Relaxed structures: Cmc21 Ag2GeS3(100) on I-42d CuGaS2(101)

2 cells of Ag2GeS3(100) on 3 of CuGaS2(101), with [001] along [11-1]; the film is strained by +3.7% and +0.1% in the plane and −2.8% along its normal. The learned potential PET-MAD placed the film on the substrate, for up to three pairs of terminations. DFT then relaxed up to 6 Å on each side of the interface, with the rest of the substrate held and the rest of the film rigid, and the same atoms of each slab alone.

The interface (32 Ag, 30 Cu, 30 Ga, 16 Ge and 108 S atoms), relaxed in r2SCAN+rVV10:
216
Lattice="-2.6528 5.8653 0 -13.2638 -5.8653 0 0 0 60.48" pbc="T T F"
S -14.59 -0.834 7.662
S -9.284 -0.834 7.662
S -3.979 -0.834 7.662
S -11.998 -3.13 8.649
S -9.345 2.735 8.649
S -4.04 2.735 8.649
Ga -13.644 0.771 8.788
Ga -8.339 0.771 8.788
Ga -3.034 0.771 8.788
Ga -10.619 -1.472 9.341
Ga -5.313 -1.472 9.341
Ga -2.661 4.394 9.341
S -11.863 0.371 10.07
S -6.557 0.371 10.07
S -1.252 0.371 10.07
Cu -13.165 -3.69 10.53
Cu -10.512 2.175 10.53
Cu -5.207 2.175 10.53
S -14.603 -1.992 11.172
S -9.297 -1.992 11.172
S -6.644 3.873 11.172
Cu -13.297 -0.219 11.753
Cu -7.991 -0.219 11.753
Cu -2.686 -0.22 11.753
S -11.937 -4.296 12.365
S -9.284 1.569 12.365
S -3.979 1.569 12.365
Ga -10.611 -2.533 12.954
Ga -7.958 3.332 12.954
Ga -2.653 3.332 12.954
S -11.94 -0.767 13.545
S -6.634 -0.767 13.545
S -3.982 5.098 13.545
Ga -13.264 -4.866 14.137
Ga -10.611 0.999 14.137
Ga -5.306 0.999 14.137
S -9.285 -3.099 14.73
S -6.632 2.767 14.73
S -1.326 2.767 14.73
Cu -13.264 -1.333 15.32
Cu -7.958 -1.333 15.32
Cu -5.306 4.532 15.32
S -14.588 0.433 15.911
S -9.282 0.433 15.911
S -3.977 0.433 15.911
Cu -10.611 -3.666 16.503
Cu -7.958 2.199 16.503
Cu -2.653 2.199 16.503
S -11.937 -1.901 17.092
S -6.632 -1.901 17.092
S -3.979 3.964 17.092
Ga -10.611 -0.134 17.686
Ga -5.306 -0.134 17.686
Ga -2.653 5.732 17.686
S -11.94 1.633 18.277
S -6.634 1.633 18.277
S -1.329 1.633 18.277
Ga -13.264 -2.466 18.869
Ga -7.958 -2.466 18.869
Ga -5.306 3.399 18.869
S -14.59 -0.699 19.462
S -9.285 -0.699 19.462
S -3.979 -0.699 19.462
Cu -13.264 1.066 20.052
Cu -7.958 1.066 20.052
Cu -2.653 1.066 20.052
S -11.935 -3.033 20.643
S -9.282 2.832 20.643
S -3.977 2.832 20.643
Cu -10.611 -1.267 21.235
Cu -5.306 -1.267 21.235
Cu -2.653 4.599 21.235
S -11.937 0.499 21.824
S -6.632 0.499 21.824
S -1.326 0.499 21.824
Ga -13.264 -3.599 22.418
Ga -10.611 2.266 22.418
Ga -5.306 2.266 22.418
S -14.593 -1.833 23.009
S -9.287 -1.833 23.009
S -6.634 4.032 23.009
Ga -13.264 -0.067 23.601
Ga -7.958 -0.067 23.601
Ga -2.653 -0.067 23.601
S -11.937 -4.165 24.194
S -9.285 1.701 24.194
S -3.979 1.701 24.194
Cu -10.611 -2.4 24.784
Cu -7.958 3.466 24.784
Cu -2.653 3.466 24.784
S -11.947 -0.631 25.367
S -6.62 -0.637 25.367
S -3.942 5.245 25.372
Cu -10.665 1.157 25.938
Cu -13.226 -4.721 26.007
Cu -5.247 1.091 26.007
S -14.564 -2.943 26.53
S -6.569 2.891 26.505
S -9.357 -2.98 26.584
Ga -13.296 -1.155 27.136
Ga -7.989 -1.243 27.099
Ga -5.215 4.612 27.168
S -9.288 0.55 27.642
S -3.81 0.578 27.716
S -11.967 -5.28 27.836
Ga -7.92 2.292 28.239
Ga -2.442 2.323 28.42
Ga -10.622 -3.497 28.457
S -6.569 -1.774 28.813
S -12.028 -1.697 28.965
Cu -5.522 0.218 29.009
S -3.893 4.066 28.979
Cu -10.899 0.238 29.097
Cu -13.243 -5.809 29.676
S -6.97 1.499 30.099
Cu -5.075 2.604 30.096
S -9.338 -4.061 30.223
S -1.357 1.79 30.282
Cu -13.8 -1.99 30.437
Cu -7.562 -2.832 30.513
S -14.756 -0.343 31.698
S -4.453 1.236 31.955
Ag -12.332 -3.661 32.061
S -11.082 -1.515 32.094
S -6.199 -2.48 32.212
Ag -12.448 0.617 32.504
Ag -6.344 3.08 32.455
Ag -6.548 0.051 32.625
S -4.807 4.864 33.515
Ge -2.488 4.778 33.585
Ge -3.177 1.12 33.735
S -1.545 2.678 33.748
Ge -10.048 -1.599 33.981
S -8.534 0.124 34.134
Ge -9.337 2.317 34.058
S -8.934 -3.64 34.257
S -15.222 -0.034 35.446
Ag -5.792 3.373 35.449
Ag -12.972 -3.413 35.565
Ag -6.306 -0.224 35.633
S -4.33 1.273 35.599
Ag -12.811 0.363 35.688
S -11.258 -1.631 35.793
S -8.304 3.174 35.774
S -14.437 -3.182 37.717
S -7.805 -0.249 37.717
S -11.681 1.553 37.718
S -5.049 4.486 37.718
Ag -9.725 -1.882 37.844
Ag -3.093 1.051 37.844
Ag -9.2 1.886 37.845
Ag -2.568 4.819 37.845
S -12.107 -5.262 39.536
Ge -13.253 -3.216 39.54
S -5.475 -2.329 39.536
S -11.673 -1.556 39.541
Ge -6.621 -0.284 39.54
Ge -12.455 0.643 39.537
S -5.041 1.377 39.541
Ge -5.823 3.576 39.537
Ag -9.72 -1.882 41.233
Ag -3.088 1.05 41.233
Ag -9.2 1.891 41.23
Ag -2.568 4.824 41.23
S -14.441 -3.177 41.36
S -7.809 -0.244 41.36
S -11.681 1.551 41.357
S -5.049 4.484 41.357
S -11.121 -1.716 43.407
S -14.997 0.087 43.408
S -4.489 1.217 43.407
S -8.365 3.019 43.408
Ag -13.041 -3.348 43.534
Ag -6.409 -0.416 43.534
Ag -12.516 0.42 43.535
Ag -5.884 3.353 43.535
S -8.791 -3.795 45.226
Ge -9.937 -1.75 45.23
S -2.159 -0.863 45.226
S -8.357 -0.089 45.232
Ge -3.305 1.182 45.23
Ge -9.139 2.109 45.228
S -1.725 2.843 45.232
Ge -2.507 5.042 45.228
Ag -13.036 -3.349 46.923
Ag -6.404 -0.416 46.923
Ag -12.516 0.425 46.92
Ag -5.884 3.357 46.92
S -14.996 0.085 47.048
S -8.365 3.018 47.048
S -11.125 -1.711 47.051
S -4.493 1.222 47.051
S -14.374 -3.117 49.136
S -7.742 -0.184 49.136
S -11.74 1.578 49.111
S -5.108 4.511 49.111
Ag -9.64 -1.805 49.156
Ag -3.008 1.127 49.156
Ag -9.262 1.849 49.181
Ag -2.63 4.781 49.181
S -12.123 -5.277 50.941
S -5.491 -2.345 50.941
S -11.628 -1.516 50.914
S -4.996 1.417 50.914
Ge -13.185 -3.201 50.976
Ge -6.553 -0.268 50.976
Ge -12.483 0.663 50.957
Ge -5.851 3.596 50.957
Ag -9.345 -1.872 52.143
Ag -2.713 1.061 52.143
Ag -9.4 1.478 52.17
Ag -2.768 4.41 52.17
S -14.307 -3.103 52.831
S -7.675 -0.171 52.831
S -11.781 1.587 52.79
S -5.149 4.519 52.79

The strained slab of Cmc21 Ag2GeS3(100) alone (32 Ag, 16 Ge and 48 S atoms), relaxed in r2SCAN+rVV10:
96
Lattice="-2.6528 5.8653 0 -13.2638 -5.8653 0 0 0 34.56" pbc="T T F"
S -10.967 -1.649 6.827
S -4.342 1.287 6.83
S -15.078 0.132 6.871
S -8.444 3.058 6.869
Ag -12.709 -0.043 7.517
Ag -6.073 2.907 7.523
Ag -12.64 -3.339 7.56
Ag -6.002 -0.415 7.558
S -8.788 -3.812 8.702
Ge -9.853 -1.727 8.688
S -2.157 -0.876 8.708
S -8.294 -0.049 8.732
Ge -3.224 1.209 8.688
Ge -9.155 2.138 8.702
S -1.665 2.886 8.733
Ge -2.524 5.074 8.703
Ag -12.967 -3.267 10.516
S -11.053 -1.651 10.525
Ag -6.335 -0.334 10.515
Ag -12.544 0.422 10.475
S -4.422 1.283 10.527
Ag -5.917 3.353 10.48
S -15.033 0.113 10.555
S -8.404 3.044 10.553
S -14.429 -3.174 12.612
S -7.797 -0.241 12.612
S -11.673 1.561 12.613
S -5.041 4.494 12.613
Ag -9.717 -1.874 12.738
Ag -3.085 1.059 12.738
Ag -9.192 1.895 12.74
Ag -2.56 4.827 12.74
S -12.098 -5.254 14.43
Ge -13.245 -3.208 14.434
S -5.466 -2.321 14.43
S -11.665 -1.548 14.436
Ge -6.613 -0.276 14.434
Ge -12.447 0.651 14.432
S -5.033 1.385 14.436
Ge -5.815 3.584 14.432
Ag -9.711 -1.874 16.127
Ag -3.079 1.058 16.127
Ag -9.192 1.899 16.125
Ag -2.56 4.832 16.125
S -14.433 -3.169 16.255
S -7.801 -0.236 16.255
S -11.672 1.559 16.252
S -5.04 4.492 16.252
S -11.113 -1.708 18.302
S -14.989 0.095 18.303
S -4.481 1.225 18.302
S -8.357 3.027 18.303
Ag -13.033 -3.34 18.429
Ag -6.401 -0.408 18.429
Ag -12.508 0.428 18.43
Ag -5.876 3.361 18.43
S -8.782 -3.787 20.121
Ge -9.929 -1.742 20.125
S -2.151 -0.855 20.121
S -8.349 -0.081 20.126
Ge -3.297 1.191 20.125
Ge -9.13 2.117 20.122
S -1.717 2.852 20.126
Ge -2.499 5.05 20.122
Ag -13.027 -3.341 21.818
Ag -6.395 -0.408 21.818
Ag -12.508 0.433 21.815
Ag -5.876 3.366 21.815
S -11.117 -1.703 21.945
S -14.988 0.093 21.942
S -4.485 1.23 21.945
S -8.356 3.026 21.942
S -14.365 -3.109 24.031
S -7.733 -0.176 24.031
S -11.732 1.586 24.006
S -5.1 4.519 24.006
Ag -9.631 -1.797 24.05
Ag -2.999 1.136 24.05
Ag -9.253 1.857 24.076
Ag -2.621 4.79 24.076
S -12.114 -5.269 25.836
S -5.482 -2.337 25.836
S -11.62 -1.508 25.809
S -4.988 1.425 25.809
Ge -13.177 -3.193 25.87
Ge -6.545 -0.26 25.87
Ge -12.475 0.671 25.852
Ge -5.843 3.604 25.852
Ag -9.337 -1.864 27.038
Ag -2.705 1.069 27.038
Ag -9.392 1.486 27.065
Ag -2.76 4.418 27.065
S -14.298 -3.095 27.726
S -7.666 -0.163 27.726
S -11.772 1.595 27.685
S -5.14 4.528 27.685

The interface (32 Ag, 30 Cu, 30 Ga, 16 Ge and 108 S atoms), relaxed in r2SCAN+rVV10:
216
Lattice="-2.6528 5.8653 0 -13.2638 -5.8653 0 0 0 60.48" pbc="T T F"
S -12.258 1.563 7.598
S -6.952 1.563 7.598
S -1.647 1.563 7.598
Cu -13.337 -5.598 8.153
Cu -10.684 0.267 8.153
Cu -5.378 0.267 8.153
Cu -13.569 -3.011 8.805
Cu -8.263 -3.011 8.805
Cu -5.611 2.854 8.805
S -14.495 -0.915 9.105
S -9.19 -0.915 9.105
S -3.884 -0.915 9.105
Ga -13.179 0.956 9.556
Ga -7.873 0.956 9.556
Ga -2.568 0.956 9.556
S -11.903 -3.18 10.261
S -9.251 2.685 10.261
S -3.945 2.685 10.261
Ga -10.619 -1.379 10.851
Ga -5.313 -1.379 10.851
Ga -2.66 4.486 10.851
S -11.946 0.38 11.435
S -6.64 0.38 11.435
S -1.335 0.38 11.435
Cu -13.263 -3.727 12.012
Cu -10.61 2.138 12.012
Cu -5.305 2.138 12.012
S -14.588 -1.967 12.612
S -9.282 -1.967 12.612
S -6.629 3.899 12.612
Cu -13.264 -0.2 13.203
Cu -7.958 -0.2 13.203
Cu -2.653 -0.2 13.203
S -11.937 -4.301 13.793
S -9.285 1.565 13.793
S -3.979 1.565 13.793
Ga -10.611 -2.533 14.386
Ga -7.958 3.332 14.386
Ga -2.653 3.332 14.386
S -11.94 -0.767 14.978
S -6.634 -0.767 14.978
S -3.982 5.098 14.978
Ga -13.264 -4.866 15.569
Ga -10.611 0.999 15.569
Ga -5.306 0.999 15.569
S -9.285 -3.099 16.163
S -6.632 2.767 16.163
S -1.326 2.767 16.163
Cu -13.264 -1.333 16.752
Cu -7.958 -1.333 16.752
Cu -5.306 4.532 16.752
S -14.588 0.433 17.344
S -9.282 0.433 17.344
S -3.977 0.433 17.344
Cu -10.611 -3.666 17.935
Cu -7.958 2.199 17.935
Cu -2.653 2.199 17.935
S -11.937 -1.901 18.524
S -6.632 -1.901 18.524
S -3.979 3.964 18.524
Ga -10.611 -0.134 19.118
Ga -5.306 -0.134 19.118
Ga -2.653 5.732 19.118
S -11.94 1.633 19.709
S -6.634 1.633 19.709
S -1.329 1.633 19.709
Ga -13.264 -2.466 20.301
Ga -7.958 -2.466 20.301
Ga -5.306 3.399 20.301
S -14.59 -0.699 20.895
S -9.285 -0.699 20.895
S -3.979 -0.699 20.895
Cu -13.264 1.066 21.484
Cu -7.958 1.066 21.484
Cu -2.653 1.066 21.484
S -11.935 -3.033 22.075
S -9.282 2.832 22.075
S -3.977 2.832 22.075
Cu -10.611 -1.267 22.667
Cu -5.306 -1.267 22.667
Cu -2.653 4.599 22.667
S -11.937 0.499 23.256
S -6.632 0.499 23.256
S -1.326 0.499 23.256
Ga -13.264 -3.599 23.85
Ga -10.611 2.266 23.85
Ga -5.306 2.266 23.85
S -14.593 -1.833 24.441
S -9.287 -1.833 24.441
S -6.634 4.032 24.441
Ga -13.259 -0.073 25.034
Ga -7.949 -0.072 25.034
Ga -2.652 -0.061 25.015
S -11.925 -4.173 25.622
S -9.283 1.7 25.623
S -3.976 1.693 25.626
Cu -10.585 -2.423 26.244
Cu -7.948 3.46 26.24
Cu -2.645 3.464 26.229
S -11.929 -0.651 26.794
S -6.637 -0.638 26.825
S -3.985 5.241 26.764
Cu -13.189 -4.799 27.419
Cu -10.633 1.133 27.386
Cu -5.213 1.057 27.448
S -14.517 -3.008 27.934
S -6.508 2.899 27.921
S -9.316 -3.007 28.063
Ga -13.258 -1.186 28.585
Ga -8 -1.202 28.596
Ga -2.675 -1.057 28.568
S -14.633 0.476 29.247
S -9.368 0.517 29.171
Ga -8.266 2.426 29.176
S -3.994 0.628 29.333
Ga -2.718 2.482 29.604
Ga -10.769 -3.586 29.767
S -3.84 4.315 30.142
S -6.545 -1.769 30.247
S -12.105 -1.91 30.379
S -9.73 -4.19 31.93
S -2.084 2.097 32.041
S -8.698 -0.175 32.227
S -6.342 3.992 32.199
Ag -11.126 -0.549 32.319
Ag -7.775 -2.58 32.398
Ag -1.709 -0.383 32.467
Ag -4.502 2.373 32.717
S -15.309 -0.303 33.529
Ge -11.151 -4.4 33.641
Ge -14.54 -2.506 33.714
S -12.275 -2.392 33.853
Ge -4.635 -1.563 34.11
Ge -7.991 0.509 34.115
S -5.694 0.519 34.145
S -8.856 2.68 34.329
Ag -1.228 0.056 35.436
Ag -11.226 -0.728 35.579
S -12.792 1.234 35.566
S -1.998 2.52 35.603
Ag -4.486 2.293 35.722
Ag -8.344 -2.975 35.807
S -5.905 4.401 35.807
S -8.78 -0.493 35.886
S -12.065 -1.865 37.788
S -5.433 1.068 37.788
S -9.309 2.87 37.788
S -2.677 5.803 37.788
Ag -11.368 -4.295 37.914
Ag -14.546 -2.198 37.915
Ag -4.737 -1.363 37.914
Ag -7.914 0.734 37.915
Ge -7.84 -2.961 39.61
Ge -11.291 -0.955 39.608
S -8.987 -0.916 39.606
Ge -1.208 -0.028 39.61
S -12.073 1.244 39.612
Ge -4.659 1.978 39.608
S -2.355 2.017 39.606
S -5.441 4.176 39.612
Ag -11.374 -4.295 41.303
Ag -14.546 -2.203 41.3
Ag -4.742 -1.362 41.303
Ag -7.914 0.73 41.3
S -12.066 -1.863 41.428
S -5.434 1.069 41.428
S -9.305 2.865 41.43
S -2.673 5.798 41.43
S -8.749 -0.399 43.479
S -12.625 1.404 43.478
S -2.117 2.534 43.479
S -5.993 4.336 43.478
Ag -8.052 -2.829 43.604
Ag -11.23 -0.732 43.606
Ag -1.421 0.104 43.604
Ag -4.598 2.201 43.606
Ge -11.156 -4.427 45.3
Ge -14.607 -2.421 45.298
S -12.303 -2.382 45.296
Ge -4.524 -1.494 45.3
S -15.389 -0.223 45.302
Ge -7.975 0.511 45.298
S -5.671 0.551 45.296
S -8.757 2.71 45.302
Ag -8.058 -2.829 46.993
Ag -11.23 -0.737 46.99
Ag -1.426 0.104 46.993
Ag -4.598 2.196 46.99
S -8.75 -0.397 47.118
S -12.621 1.399 47.121
S -2.118 2.536 47.118
S -5.989 4.332 47.121
Ag -11.454 -4.372 49.226
S -12.006 -1.89 49.182
Ag -4.822 -1.44 49.226
S -5.374 1.042 49.182
S -9.373 2.805 49.207
S -2.741 5.738 49.207
Ag -14.485 -2.161 49.252
Ag -7.853 0.772 49.252
Ge -7.908 -2.977 51.046
Ge -11.263 -0.975 51.027
S -8.971 -0.9 51.011
Ge -1.276 -0.044 51.046
S -12.118 1.204 50.985
Ge -4.631 1.957 51.027
S -2.339 2.033 51.011
S -5.486 4.136 50.985
Ag -11.748 -4.306 52.214
Ag -14.346 -1.79 52.241
Ag -5.116 -1.373 52.214
Ag -7.714 1.143 52.241
S -11.966 -1.899 52.861
S -5.334 1.034 52.861
S -9.44 2.791 52.902
S -2.808 5.724 52.902
